Crystal record: AgAlSeSO8 (C2/m)

AgAlSeSO8 was built from AgAlSe2O8 (C2/m; itself a constructed crystal) by replacing 50% of the Se by S in an ordered pattern, then rearranging the S and Se atoms into a pattern of space group C2/m.

Structure relaxed by HSE06 in the program VASP. Also run on that structure: the hybrid M06-SX (VASP). Relaxed separately: r2SCAN (VASP) and the machine-learned potential MACE-MPA-0+D3(BJ).

Computing times, on virtual CPUs of a shared Intel Xeon server
Method | k-points | One run
HSE06 (VASP) | 3×2×3 | 14 min on 16 CPUs
r2SCAN (VASP) | 5×3×5 | 4.7 min on 4 CPUs
M06-SX (VASP) | 3×2×3 | 7.1 min on 16 CPUs
MACE-MPA-0+D3(BJ) | n/a | under 1 s on 1 CPU
One run is the wall time to compute the 24-atom cell from scratch, at fixed geometry with those k-points, plus any analysis of its bands, orbitals and charges, which differs between methods. Semilocal runs correct the energies, forces and stresses of HSE06 (VASP) for a coarse k-mesh, and a single run's time leaves them out.

The formation energy's elemental references include the S8 molecule. M06-SX is a screened hybrid meta-GGA of the Minnesota family, meant for both molecules and solids. The HSE06 k-mesh is coarse, which can put its gap about 0.05 eV off.

The crystal is monoclinic, C2/m (No. 12), with a = 16.970 Å, b = 5.169 Å, c = 8.139 Å, β = 116.8°. Its sites are O 4i (0.7789, 0, 0.005), 4i (0.2754, 0, 0.489), 4i (0.0648, 0, 0.786), 4i (0.5464, 0, 0.281), 8j (0.1565, 0.245, 0.192), 8j (0.3338, 0.268, 0.287); Al 4i (0.2489, 0, 0.241); S 4i (0.1525, 0, 0.804); Se 4i (0.6454, 0, 0.301); Ag 2a (0, 0, 0), 2d (0, 1/2, 1/2). Al has 6 O at 1.84 to 1.91 Å; Se has 4 O at 1.61 to 1.65 Å; S has 4 O at 1.43 to 1.48 Å.

At 0 K, MACE-MPA-0+D3(BJ) finds it unstable against strain.

Property | Method and value
Band gap (eV) | HSE06 gives 4.42, r2SCAN gives 2.73, M06-SX gives 4.97
Formation energy (eV/atom) | HSE06 gives −1.420, r2SCAN gives −1.473, MACE-MPA-0+D3(BJ) gives −1.507
Volume per atom (Å³) | HSE06 gives 13.28, r2SCAN gives 12.53, MACE-MPA-0+D3(BJ) gives 13.02
Harmonic-mean electron mass (m_e) | r2SCAN gives 0.590